Relaxed surfaces of Sn5Se8 (R-3m)

Miller indices refer to the conventional cell with roughly a = 7.9 Å, c = 20.8 Å. A slab's termination, or an adsorbate's site, needn't be the most stable one. Unless it was free, the lattice is the bulk crystal's, which may come from another functional.

A (0001) slab (16 Se and 10 Sn atoms), relaxed in r2SCAN+rVV10 with the first 13 atoms held:
26
Lattice="7.8618 0 0 -3.9309 6.8085 0 0 0 25.8331" pbc="T T F"
Sn 0 2.27 10.449
Sn 3.931 2.27 10.449
Sn -1.965 5.674 10.449
Sn 1.965 5.674 10.449
Se 0 0 12.015
Se 3.931 0.005 12.075
Se 1.97 3.402 12.075
Se 5.892 3.402 12.075
Sn 0 4.539 13.758
Se 0 2.264 15.44
Se -1.97 5.676 15.44
Se 1.97 5.676 15.44
Se 3.931 2.27 15.501
Sn 0 0 7.171
Se 1.91 1.103 8.745
Se 5.952 1.103 8.745
Se 3.931 4.603 8.745
Se 0 4.539 8.873
Sn 3.931 0.014 17.051
Sn 1.978 3.397 17.051
Sn 5.884 3.397 17.051
Sn 0 0 17.186
Se 1.99 1.149 18.62
Se 5.872 1.149 18.62
Se 0 4.539 18.568
Se 3.931 4.511 18.62

A (10-11) slab (16 Se and 10 Sn atoms), relaxed in r2SCAN+rVV10 with the first 10 atoms held:
26
Lattice="7.8618 0 0 -3.9309 6.9962 0 0 0 27.1606" pbc="T T F"
Se 3.931 6.987 11.942
Se 1.97 3.38 11.982
Se 5.892 3.38 11.982
Se 0 6.932 11.966
Sn 0 2.209 13.58
Sn 3.931 2.209 13.58
Se 1.97 1.037 15.179
Se 5.892 1.037 15.179
Se 0 4.426 15.219
Se 3.931 4.481 15.194
Sn 3.931 0.017 7.272
Se 0 2.225 8.813
Se -1.966 5.876 8.795
Se 1.966 5.876 8.795
Se 3.931 2.217 8.894
Sn 0 4.604 10.232
Sn 1.947 1.09 10.387
Sn 5.915 1.09 10.387
Sn 2.026 3.315 16.834
Sn 5.836 3.315 16.834
Sn 3.931 6.763 16.973
Se 3.931 1.993 18.065
Se 0 2.263 18.433
Se -1.979 5.45 18.414
Se 1.979 5.45 18.414
Sn 0 4.586 19.96

A (01-11) slab (40 Se and 25 Sn atoms), relaxed in r2SCAN+rVV10 with the first 23 atoms held:
65
Lattice="7.8618 0 0 -3.9309 20.9886 0 0 0 25.0139" pbc="T T F"
Se 1.97 7.429 10.89
Se 5.892 7.429 10.89
Se 0 17.976 10.911
Se 3.931 18.035 10.926
Sn 0 5.524 11.434
Sn 3.931 5.524 11.434
Se 0 14.001 11.942
Se 1.97 3.618 11.977
Se 5.892 3.618 11.977
Se 3.931 14.06 11.956
Sn 0 1.658 12.507
Sn -1.965 12.152 12.507
Sn 1.965 12.152 12.507
Se -1.961 20.686 13.037
Se 1.961 20.686 13.037
Se 0 10.244 13.058
Se 3.931 10.302 13.072
Sn 0 18.78 13.58
Sn 3.931 18.78 13.58
Se 0 6.269 14.088
Se 3.931 6.328 14.103
Se -1.961 16.874 14.124
Se 1.961 16.874 14.124
Sn 3.931 20.746 7.084
Se 3.931 8.035 7.195
Se 0 8.42 7.582
Se -1.941 19.11 7.779
Se 1.939 19.111 7.778
Sn 0 17.119 8.276
Sn 2.029 6.667 8.368
Sn 5.833 6.667 8.368
Se -1.864 14.871 8.373
Se 1.865 14.871 8.373
Se 0 4.856 8.553
Se 3.931 4.73 8.782
Sn 3.931 13.485 9.307
Sn 0 13.287 9.401
Se 0.001 0.725 9.668
Se -2.022 11.283 9.831
Se 2.021 11.284 9.83
Se 3.93 0.707 10.133
Sn 0 9.432 10.122
Sn -1.922 19.905 10.282
Sn 1.922 19.906 10.281
Sn 1.92 4.408 14.643
Sn 5.941 4.408 14.643
Sn 3.931 14.845 14.899
Se 3.931 2.611 15.047
Se 0 2.542 15.13
Se -1.917 12.963 15.206
Se 1.918 12.963 15.206
Sn 3.931 10.943 15.622
Sn -0.001 10.765 15.694
Se 0 19.561 16.254
Se 3.931 19.433 16.391
Se 2.034 9.356 16.607
Se 5.828 9.355 16.606
Sn -1.899 17.616 16.652
Sn 1.9 17.616 16.652
Sn 3.93 7.033 16.757
Se 1.949 5.125 17.21
Se 5.911 5.125 17.21
Se 3.931 15.888 17.446
Sn 3.93 3.295 17.689
Se 0 16.225 17.799

A (10-14) slab (48 Se and 30 Sn atoms), relaxed in r2SCAN+rVV10 with the first 40 atoms held:
78
Lattice="11.2342 0 0 0 15.7236 0 0 0 26.3123" pbc="T T F"
Se 2.745 0 11.079
Se 2.714 3.931 11.131
Se 2.745 7.862 11.079
Se 2.714 11.793 11.131
Sn 5.502 0 11.151
Se 8.258 0 11.222
Sn 5.502 3.931 11.151
Se 8.289 3.931 11.17
Sn 11.119 3.931 11.151
Sn 5.502 7.862 11.151
Se 8.258 7.862 11.222
Sn 5.502 11.793 11.151
Se 8.289 11.793 11.17
Sn 11.119 11.793 11.151
Se 5.458 1.97 13.132
Se 5.458 5.892 13.132
Se 5.458 9.832 13.132
Se 5.458 13.753 13.132
Sn 8.253 1.965 13.156
Se 11.047 1.961 13.18
Sn 8.253 5.896 13.156
Se 11.047 5.901 13.18
Sn 8.253 9.827 13.156
Se 11.047 9.823 13.18
Sn 8.253 13.758 13.156
Se 11.047 13.763 13.18
Se 8.216 0 15.142
Se 8.247 3.931 15.09
Se 8.216 7.862 15.142
Se 8.247 11.793 15.09
Se 2.557 0 15.181
Sn 5.386 0 15.162
Sn 11.004 0 15.162
Se 2.526 3.931 15.233
Sn 11.004 3.931 15.162
Se 2.557 7.862 15.181
Sn 5.386 7.862 15.162
Sn 11.004 7.862 15.162
Se 2.526 11.793 15.233
Sn 11.004 11.793 15.162
Sn 0.186 3.936 7.107
Se 2.792 7.857 7.249
Sn 0.083 8 7.181
Sn 0.103 15.58 7.164
Se 2.811 0.006 7.252
Se 2.891 3.933 7.347
Se 3.042 11.798 7.342
Se 0.038 1.965 8.985
Se 0.043 5.893 9.003
Sn 2.746 9.889 9.101
Sn 2.739 13.698 9.105
Sn 2.812 1.905 9.183
Sn 2.821 5.961 9.184
Se 0.092 9.738 9.169
Se 0.089 13.879 9.19
Se 5.532 1.954 9.27
Se 5.531 5.913 9.253
Se 5.509 9.782 9.289
Se 5.511 13.798 9.304
Se 5.391 5.828 16.832
Se 5.39 9.883 16.846
Se 5.342 1.961 17.043
Se 5.34 13.763 17.047
Sn 2.631 2.019 17.106
Se 11.063 5.77 17.141
Se 11.063 9.951 17.139
Sn 2.63 13.704 17.106
Se 11.065 2.049 17.214
Sn 2.827 5.959 17.171
Sn 2.826 9.764 17.17
Se 11.065 13.675 17.214
Se 2.431 7.861 18.928
Sn 5.342 0 18.954
Se 2.69 3.927 19.031
Se 2.686 11.796 19.032
Se 2.602 15.722 18.952
Sn 11.228 3.985 19.172
Sn 11.226 11.738 19.172

A (02-27) slab (40 Se and 25 Sn atoms), relaxed in r2SCAN+rVV10 with the first 26 atoms held:
65
Lattice="7.8618 0 0 3.9309 20.6777 0 0 0 26.7845" pbc="T T F"
Sn 3.931 1.123 11.498
Se 1.961 3.074 12.063
Se 5.901 3.074 12.063
Se 3.931 13.449 12.111
Se 7.862 13.407 12.068
Sn 3.931 4.985 12.588
Sn 7.862 4.985 12.588
Sn 5.896 15.324 12.588
Sn 9.827 15.324 12.588
Se 1.961 6.896 13.113
Se 5.901 6.896 13.113
Se 3.931 17.241 13.107
Se 7.862 17.198 13.064
Sn 3.931 8.847 13.677
Se 3.931 0.452 14.247
Se 5.901 10.797 14.242
Se 9.823 10.797 14.242
Se 7.862 0.495 14.29
Sn 1.965 2.369 14.767
Sn 5.896 2.369 14.767
Sn 3.931 12.708 14.767
Sn 7.862 12.708 14.767
Se 3.931 4.244 15.244
Se 7.862 4.286 15.286
Se 5.901 14.619 15.292
Se 9.823 14.619 15.292
Sn 7.862 6.484 7.154
Se 1.837 8.391 7.678
Se 6.025 8.391 7.678
Sn 3.931 10.515 8.269
Se 6.019 12.219 8.405
Se 9.705 12.219 8.405
Sn 7.862 10.317 8.524
Sn 7.862 14.073 9.414
Se 7.862 5.743 9.769
Se 3.931 5.737 9.903
Se 5.875 16.055 9.896
Se 9.849 16.055 9.896
Sn 1.986 7.618 10.397
Sn 5.876 7.618 10.397
Se 6.001 19.882 10.54
Se 9.722 19.882 10.54
Sn 7.862 17.966 10.561
Sn 3.931 18.139 10.561
Se 3.931 9.576 10.823
Se 7.862 9.507 10.999
Sn 3.931 16.535 15.993
Se 5.921 18.575 16.294
Se 9.803 18.575 16.294
Se 3.931 8.225 16.461
Sn 1.915 10.075 16.774
Sn 5.947 10.075 16.774
Sn 3.931 20.5 16.902
Se 7.862 8.294 16.998
Sn 7.862 20.606 17.122
Se 1.91 1.681 17.44
Se 5.952 1.681 17.44
Se 7.862 11.948 17.434
Se 3.931 11.792 17.509
Se 3.931 15.963 18.7
Sn 5.963 17.828 18.822
Sn 9.761 17.828 18.822
Se 7.862 16.032 19.018
Se 3.931 19.58 19.527
Se 7.862 19.672 19.65

A (11-26) slab (40 Se and 25 Sn atoms), relaxed in r2SCAN+rVV10 with the first 19 atoms held:
65
Lattice="11.2342 0 0 5.2711 12.6582 0 0 0 26.7795" pbc="T T F"
Se 2.745 1.303 12.122
Sn 5.502 1.371 12.144
Se 5.314 7.725 12.147
Se 10.96 7.676 12.141
Sn 13.754 7.7 12.144
Se 8.258 1.439 12.166
Se 2.557 5.202 13.396
Sn 5.386 5.184 13.39
Se 8.216 5.165 13.384
Sn 11.004 5.184 13.39
Se 5.228 11.491 13.378
Sn 8.022 11.513 13.39
Se 10.816 11.534 13.402
Se 5.458 2.642 14.632
Sn 8.253 2.667 14.635
Se 11.047 2.692 14.638
Se 13.749 8.928 14.613
Sn 5.271 8.996 14.635
Se 8.028 9.064 14.657
Se 12.412 8.978 6.897
Se 11.03 5.089 7.238
Sn 8.299 5.024 7.251
Se 2.621 2.326 8.115
Sn 5.317 2.771 8.333
Se 10.569 8.69 8.314
Se 5.433 8.77 8.296
Sn 11.122 2.595 8.435
Se 8.288 2.556 8.462
Sn 14.229 8.581 8.637
Se 5.347 0.261 9.456
Se 5.313 12.55 9.468
Sn 10.952 6.308 9.649
Se 8.227 6.265 9.683
Se 13.704 6.292 9.695
Sn 2.626 0.266 9.759
Sn 5.401 10.17 10.693
Se 13.793 10.161 10.675
Sn 10.926 10.217 10.845
Se 8.122 10.298 10.779
Se 5.424 3.837 10.858
Sn 8.228 3.832 10.911
Se 11.022 3.835 10.88
Se 8.292 0.131 15.769
Se 10.925 6.51 15.863
Se 5.285 6.576 15.948
Se 2.735 0.107 15.967
Sn 5.483 0.217 16.016
Sn 11.174 0.238 15.974
Sn 13.701 6.523 15.983
Se 2.504 4.128 17.008
Sn 8.12 10.143 17.015
Se 8.333 3.851 17.057
Sn 11.139 4.035 17.247
Se 5.398 10.159 17.242
Se 10.832 10.442 17.206
Sn 8.357 1.363 18.129
Se 13.634 8.11 18.11
Se 5.638 1.571 18.362
Se 11.036 1.612 18.411
Sn 10.833 7.582 18.367
Sn 5.199 7.697 18.473
Se 8.163 8.164 18.695
Se 10.705 5.266 19.511
Sn 10.973 11.857 19.699
Se 13.592 12.142 19.839

A (01-15) slab (24 Se and 15 Sn atoms), relaxed in r2SCAN+rVV10 with the first 17 atoms held:
39
Lattice="7.8618 0 0 3.9309 13.1363 0 0 0 24.5201" pbc="T T F"
Se 5.901 11.799 10.52
Se 9.823 11.799 10.52
Se 3.931 5.257 10.57
Se 7.862 5.292 10.619
Sn 7.862 0.493 11.401
Sn 5.896 7.061 11.401
Sn 9.827 7.061 11.401
Se 3.931 8.83 12.182
Se 7.862 8.865 12.231
Se 1.97 2.323 12.281
Se 5.892 2.323 12.281
Sn 3.931 4.121 13.116
Sn 7.862 4.121 13.116
Se 1.97 5.918 13.95
Se 5.892 5.918 13.95
Se 3.931 12.512 14
Se 7.862 12.547 14.049
Se 3.931 12.027 6.815
Se 7.862 11.424 7.099
Sn 3.931 6.258 8.012
Sn 5.905 13.093 8.228
Sn 9.818 13.093 8.228
Se 3.931 1.71 8.303
Se 5.98 7.857 8.791
Se 9.744 7.857 8.791
Se 7.862 1.765 9.003
Sn 7.862 10.024 9.403
Sn 3.931 9.887 9.562
Sn 1.993 1.201 14.839
Sn 5.868 1.201 14.839
Sn 7.862 7.915 14.79
Se 3.931 2.92 15.616
Se 7.862 2.91 15.585
Se 5.984 9.575 16.184
Se 9.739 9.575 16.184
Sn 3.931 11.396 16.411
Sn 7.862 11.43 16.374
Se 2.009 0.003 17.305
Se 5.853 0.003 17.305

A (0001) slab (32 Se and 20 Sn atoms), relaxed in r2SCAN+rVV10:
52
Lattice="7.8618 0 0 0 13.617 0 0 0 27.5157" pbc="T T F"
Sn 0 0.051 7.241
Se 0 11.452 8.828
Se 1.905 1.11 8.863
Se 5.957 1.11 8.863
Se 3.931 4.629 8.917
Se 2.033 7.897 8.861
Se 5.829 7.897 8.861
Se 0 4.567 8.988
Se 3.931 11.34 8.965
Sn 0 8.979 10.286
Sn 3.931 2.407 10.477
Sn 1.99 5.715 10.491
Sn 5.872 5.715 10.491
Sn 3.931 9.045 10.463
Sn 1.976 12.475 10.548
Sn 5.886 12.475 10.548
Sn 0 2.299 10.557
Se 0 0.005 12.081
Se 1.968 3.442 12.138
Se 5.894 3.442 12.138
Se 3.931 6.831 12.085
Se 0 6.876 12.073
Se 1.946 10.183 12.094
Se 5.916 10.183 12.094
Se 3.931 13.588 12.169
Sn 3.931 11.271 13.681
Sn 0 4.615 13.835
Se 0 2.299 15.347
Se 3.931 2.264 15.435
Se 1.985 5.704 15.422
Se 5.877 5.704 15.422
Se 3.931 9.01 15.443
Se 0 9.055 15.431
Se 1.963 12.445 15.378
Se 5.899 12.445 15.378
Sn 1.955 3.412 16.967
Sn 5.907 3.412 16.967
Sn 1.941 10.172 17.024
Sn 5.921 10.172 17.024
Sn 0 13.479 17.039
Sn 3.931 13.588 16.958
Sn 0 6.842 17.053
Sn 3.931 6.908 17.23
Se 3.931 11.32 18.528
Se 0 4.547 18.551
Se 0 11.258 18.599
Se 2.026 1.159 18.653
Se 5.836 1.159 18.653
Se 3.931 4.434 18.687
Se 1.898 7.99 18.655
Se 5.964 7.99 18.655
Sn 3.931 2.218 20.275

A (02-27) slab (40 Se and 25 Sn atoms), relaxed in r2SCAN+rVV10 with the first 26 atoms held:
65
Lattice="7.8618 0 0 3.9309 20.6777 0 0 0 26.2199" pbc="T T F"
Se 3.931 0.452 11.503
Se 7.862 0.495 11.546
Se 5.901 10.797 11.498
Se 9.823 10.797 11.498
Sn 1.965 2.369 12.023
Sn 5.896 2.369 12.023
Sn 3.931 12.708 12.023
Sn 7.862 12.708 12.023
Se 3.931 4.244 12.5
Se 7.862 4.286 12.543
Se 5.901 14.619 12.548
Se 9.823 14.619 12.548
Sn 3.931 16.57 13.113
Se 3.931 8.176 13.682
Se 7.862 8.218 13.725
Se 5.901 18.521 13.677
Se 9.823 18.521 13.677
Sn 1.965 10.093 14.202
Sn 5.896 10.093 14.202
Sn 3.931 20.432 14.202
Sn 7.862 20.432 14.202
Se 1.97 1.665 14.727
Se 5.892 1.665 14.727
Se 3.931 11.967 14.679
Se 7.862 12.01 14.722
Sn 7.862 3.616 15.292
Se 6.006 16.201 7.289
Se 9.717 16.201 7.289
Sn 3.931 18.021 7.756
Se 5.98 19.937 7.886
Se 9.743 19.937 7.886
Sn 7.862 18.069 8.065
Sn 3.931 1.013 8.873
Se 2.017 3.06 9.262
Se 5.845 3.06 9.262
Se 7.862 13.536 9.376
Se 3.931 13.555 9.388
Se 2.09 6.839 9.896
Se 5.772 6.839 9.896
Sn 5.924 15.363 9.868
Sn 9.8 15.363 9.868
Sn 3.931 4.931 9.986
Sn 7.862 5.124 9.963
Se 3.931 17.291 10.329
Se 7.862 17.246 10.55
Sn 3.931 8.707 11.007
Se 2.041 5.46 15.823
Se 5.821 5.46 15.823
Se 3.931 15.907 15.875
Sn 5.943 17.772 16.202
Sn 9.78 17.772 16.202
Sn 7.862 7.528 16.444
Se 7.862 15.98 16.415
Sn 3.931 7.476 16.651
Se 2.03 9.663 16.91
Se 5.831 9.663 16.91
Se 3.931 19.476 16.95
Se 7.862 19.645 16.859
Sn 7.862 11.394 17.398
Se 7.862 2.725 17.854
Sn 1.984 4.626 18.324
Sn 5.878 4.626 18.324
Se 3.931 2.895 18.594
Se 3.931 6.487 19.148
Se 7.862 5.941 19.501

A (01-12) slab (16 Se and 10 Sn atoms), relaxed in r2SCAN+rVV10 with the first 13 atoms held:
26
Lattice="7.8618 0 0 0 8.0249 0 0 0 22.7658" pbc="T T F"
Se 3.931 0.008 9.911
Se 0 0.061 9.941
Se 3.931 4.113 9.981
Se 0 4.166 10.011
Sn 1.965 6.099 9.961
Sn 5.896 6.099 9.961
Sn 0 0.161 12.768
Se 1.97 2.192 12.782
Se 5.892 2.192 12.782
Sn 0 4.174 12.768
Sn 3.931 4.174 12.768
Se 1.97 6.155 12.755
Se 5.892 6.155 12.755
Se 2.064 1.886 6.756
Se 5.798 1.886 6.756
Sn 0 0.192 7.22
Sn 3.931 3.949 7.24
Se 1.971 6.057 7.172
Se 5.891 6.057 7.172
Sn 3.931 0.053 7.298
Sn 2.016 2.187 15.418
Sn 5.846 2.187 15.418
Se 3.931 4.169 15.548
Se 0 4.057 15.626
Se 0 0.339 15.654
Se 3.931 0.524 16.094

A (12-35) slab (40 Se and 25 Sn atoms), relaxed in r2SCAN+rVV10 with the first 23 atoms held:
65
Lattice="8.0249 0 0 3.851 20.4407 0 0 0 25.0776" pbc="T T F"
Se 4.113 3.003 10.939
Se 8.033 3.022 10.871
Se 6.043 13.23 10.934
Se 10.006 13.237 10.907
Sn 6.099 4.898 11.459
Sn 8.025 15.119 11.459
Se 4.166 6.775 12.047
Se 8.085 6.794 11.979
Se 6.043 17 12.011
Se 10.006 17.008 11.984
Sn 6.099 8.678 12.539
Sn 4.012 18.898 12.539
Sn 8.025 18.898 12.539
Se 8.033 10.582 13.031
Se 2.192 0.348 13.093
Se 6.155 0.356 13.067
Se 4.113 10.562 13.098
Sn 4.174 2.237 13.619
Sn 6.099 12.458 13.619
Se 6.155 4.127 14.144
Se 8.085 14.353 14.139
Se 2.192 4.119 14.17
Se 4.166 14.334 14.206
Sn 0.047 0.004 7.044
Se 1.722 2.075 7.277
Se 6.129 1.835 7.633
Se 3.955 12.566 7.561
Se 7.982 12.276 7.826
Se 3.4 16.126 8.103
Sn 3.887 3.773 8.282
Se 1.849 5.644 8.29
Sn 8.037 3.73 8.384
Sn 9.901 13.968 8.375
Se 6.07 5.621 8.793
Se 7.882 15.895 8.877
Sn 8.271 7.587 9.352
Sn 9.827 17.63 9.415
Se 3.847 19.602 9.644
Se 8.052 19.596 9.724
Se 6.057 9.476 9.839
Sn 4.042 11.419 9.858
Se 2.043 9.539 10.057
Sn 6.101 1.038 10.324
Sn 8.077 11.334 10.276
Sn 4.201 6.042 14.731
Sn 6.046 16.303 14.757
Sn 8.144 5.988 14.926
Se 6.136 7.965 15.291
Se 4.16 18.182 15.271
Se 7.961 18.162 15.311
Se 2.172 7.847 15.366
Sn 6.09 20.07 15.614
Sn 4.079 9.962 15.706
Se 4.222 1.407 16.259
Se 6.106 11.754 16.287
Sn 2.247 3.221 16.634
Sn 4.094 13.675 16.707
Se 2.285 11.686 16.758
Sn 8.404 13.844 16.803
Se 0.611 1.208 16.878
Se 6.129 15.435 17.347
Se 4.107 5.031 17.385
Se 8.37 4.971 17.503
Se 10.383 15.448 17.482
Sn 2.215 6.89 17.98

A (11-26) slab (40 Se and 25 Sn atoms), relaxed in r2SCAN+rVV10 with the first 19 atoms held:
65
Lattice="11.2342 0 0 5.2711 12.6582 0 0 0 26.7542" pbc="T T F"
Se 2.745 1.303 12.122
Sn 5.502 1.371 12.144
Se 5.314 7.725 12.147
Se 10.96 7.676 12.141
Sn 13.754 7.7 12.144
Se 8.258 1.439 12.166
Se 2.557 5.202 13.396
Sn 5.386 5.184 13.39
Se 8.216 5.165 13.384
Sn 11.004 5.184 13.39
Se 5.228 11.491 13.378
Sn 8.022 11.513 13.39
Se 10.816 11.534 13.402
Se 5.458 2.642 14.632
Sn 8.253 2.667 14.635
Se 11.047 2.692 14.638
Se 13.749 8.928 14.613
Sn 5.271 8.996 14.635
Se 8.028 9.064 14.657
Se 13.998 11.128 6.866
Se 7.484 12.04 7.048
Se 11.059 5.285 7.203
Sn 8.317 5.149 7.266
Sn 5.16 11.338 7.697
Sn 11.253 2.731 8.14
Sn 5.282 2.784 8.276
Se 11.125 8.871 8.256
Se 8.272 2.697 8.483
Se 5.209 8.865 8.479
Sn 13.715 9.138 8.629
Se 2.594 2.902 9.085
Se 5.356 0.299 9.438
Sn 2.623 0.292 9.602
Sn 11.026 6.492 9.604
Se 13.775 6.588 9.641
Se 8.303 6.391 9.684
Se 11.056 0.081 9.89
Se 5.568 3.891 10.821
Se 10.991 3.909 10.783
Se 8.023 10.361 10.777
Sn 8.299 3.892 10.884
Sn 10.854 10.26 10.879
Sn 5.319 10.191 10.974
Se 13.723 10.298 11
Se 8.312 0.173 15.843
Se 10.947 6.544 15.816
Se 2.736 0.069 16.035
Sn 11.226 0.224 16.003
Sn 13.721 6.543 15.982
Se 5.269 6.557 15.958
Sn 5.58 0.23 16.467
Se 8.32 4.045 16.946
Se 2.513 4.118 16.983
Sn 8.147 10.117 17.027
Sn 11.158 4.121 17.197
Se 5.405 10.142 17.258
Se 10.742 10.334 17.334
Sn 8.433 1.694 18.002
Se 13.583 8.071 18.142
Sn 10.807 7.633 18.289
Se 10.935 1.656 18.535
Sn 5.201 7.681 18.479
Se 8.133 8.078 18.647
Se 6.248 1.171 19.01
Se 10.721 5.317 19.471

A (11-26) slab (64 Se and 40 Sn atoms), relaxed in r2SCAN+rVV10 with the first 20 atoms held:
104
Lattice="11.2342 0 0 5.2711 12.6582 0 0 0 34.2273" pbc="T T F"
Se 2.714 0.132 15.875
Sn 5.502 0.15 15.881
Se 8.289 0.169 15.887
Sn 11.119 0.15 15.881
Se 5.314 6.501 15.893
Se 10.96 6.458 15.869
Sn 13.754 6.479 15.881
Se 8.247 3.895 17.104
Se 2.526 4.031 17.148
Sn 11.004 3.963 17.126
Se 5.228 10.267 17.123
Sn 8.022 10.292 17.126
Se 10.816 10.316 17.129
Se 5.458 1.425 18.36
Sn 8.253 1.446 18.372
Se 11.047 1.468 18.384
Sn 5.271 7.775 18.372
Se 8.059 7.794 18.378
Sn 10.888 7.775 18.372
Se 13.718 7.757 18.366
Se 14.062 11.047 6.864
Se 7.505 12.095 7.11
Se 11.03 5.321 7.165
Sn 8.283 5.229 7.252
Sn 5.201 11.338 7.742
Sn 11.179 2.757 8.118
Se 11.153 8.909 8.241
Sn 5.173 2.878 8.262
Se 8.206 2.774 8.454
Se 5.301 8.869 8.54
Sn 13.786 9.1 8.66
Se 2.523 2.97 9.132
Se 5.302 0.407 9.449
Sn 11.042 6.484 9.576
Se 13.792 6.577 9.618
Sn 2.554 0.376 9.675
Se 8.317 6.459 9.678
Se 11.022 0.08 9.928
Se 10.949 3.918 10.737
Sn 10.886 10.274 10.677
Se 5.507 3.973 10.799
Se 8.047 10.423 10.82
Sn 8.246 3.951 10.857
Sn 5.342 10.162 11.009
Se 13.745 10.293 11.006
Se 10.997 7.783 12.031
Sn 5.445 1.433 12.094
Se 8.201 1.512 12.133
Se 5.342 7.675 12.199
Sn 13.759 7.705 12.206
Se 2.678 1.304 12.26
Se 2.542 5.184 13.377
Sn 5.361 5.178 13.428
Se 8.176 5.163 13.376
Sn 10.972 5.221 13.355
Se 5.258 11.499 13.444
Sn 8.063 11.529 13.399
Se 10.804 11.599 13.351
Se 5.439 2.645 14.636
Sn 8.236 2.673 14.63
Se 11.015 2.711 14.622
Se 13.749 8.944 14.648
Se 8.044 9.086 14.62
Sn 5.28 8.997 14.662
Se 10.98 5.235 19.599
Sn 2.532 5.261 19.599
Se 8.012 11.517 19.64
Sn 10.753 11.541 19.647
Se 13.518 11.629 19.564
Se 5.312 5.256 19.655
Se 8.216 2.735 20.787
Sn 11.039 2.681 20.832
Sn 5.363 2.653 20.894
Se 2.561 2.856 20.89
Se 5.299 9.026 20.946
Sn 8.077 9.072 20.856
Se 10.809 9.099 20.888
Sn 8.272 0.239 21.954
Se 8.025 6.513 21.975
Se 13.758 6.491 22.018
Se 5.498 0.092 22.15
Sn 5.247 6.53 22.109
Se 11.005 0.231 22.179
Se 13.617 10.384 23.249
Se 10.905 4.1 23.277
Sn 2.447 4.11 23.449
Se 5.222 4.121 23.487
Se 8.052 10.187 23.512
Sn 5.261 10.405 23.531
Sn 10.884 10.354 23.888
Se 8.281 1.619 24.338
Sn 8.205 7.544 24.367
Se 2.446 1.684 24.455
Sn 11.088 1.687 24.69
Se 5.444 7.652 24.673
Se 10.8 7.759 24.723
Sn 13.646 11.934 25.385
Se 13.556 5.666 25.581
Sn 10.757 5.162 25.717
Sn 5.083 5.23 25.99
Se 8.144 5.621 26.091
Se 16.106 11.911 26.066
Se 11.457 11.375 26.382
Se 10.726 2.911 26.974

A (12-35) slab (40 Se and 25 Sn atoms), relaxed in r2SCAN+rVV10 with the first 22 atoms held:
65
Lattice="8.0249 0 0 3.851 20.4407 0 0 0 25.0827" pbc="T T F"
Sn 8.025 7.559 10.939
Sn 9.95 17.78 10.939
Se 1.982 9.448 11.464
Se 6.043 9.441 11.49
Se 3.912 19.675 11.459
Se 8.017 19.656 11.527
Sn 6.099 1.119 12.018
Sn 4.012 11.339 12.018
Sn 8.025 11.339 12.018
Se 8.033 3.022 12.51
Se 10.006 13.237 12.546
Se 4.113 3.003 12.578
Se 6.043 13.23 12.573
Sn 6.099 4.898 13.098
Sn 8.025 15.119 13.098
Se 8.085 6.794 13.619
Se 6.043 17 13.65
Se 10.006 17.008 13.624
Se 4.166 6.775 13.686
Sn 6.099 8.678 14.178
Sn 4.012 18.898 14.178
Sn 8.025 18.898 14.178
Se 4.07 4.98 7.219
Se 10.064 14.437 7.285
Se 8.088 4.797 7.451
Sn 8.283 16.404 7.513
Se 3.536 8.547 7.705
Sn 2.024 6.431 8.046
Sn 4.307 16.6 7.997
Se 10.159 18.338 8.275
Se 8 8.367 8.383
Se 6.158 18.531 8.651
Sn 4.388 20.357 8.733
Sn 1.939 10.132 8.942
Se 6.099 1.969 9.354
Se 3.91 12.018 9.373
Se 8.132 12.076 9.402
Sn 4.112 3.811 9.486
Se 2.122 2.008 9.621
Sn 8.162 3.767 9.842
Sn 10.105 13.977 9.839
Se 8.087 15.859 10.235
Se 6.068 5.649 10.535
Se 2.062 5.702 10.604
Se 3.878 15.865 10.583
Se 8.066 10.578 14.556
Se 2.128 0.28 14.695
Se 6.168 0.324 14.739
Se 4.238 10.578 14.945
Sn 4.104 2.346 15.199
Sn 6.213 12.485 15.422
Se 6.081 4.17 15.741
Se 8.089 14.42 15.731
Se 4.351 14.246 16.088
Sn 6.028 16.166 16.111
Sn 4.084 6.118 16.192
Se 2.356 4.121 16.313
Sn 8.428 6.134 16.318
Se 7.892 18.011 16.829
Se 6.041 7.861 16.907
Se 4.135 17.967 16.853
Se 2.31 7.803 17.046
Sn 5.97 19.882 17.345
Sn 4.535 10.105 17.665
Se 6.814 11.42 17.702
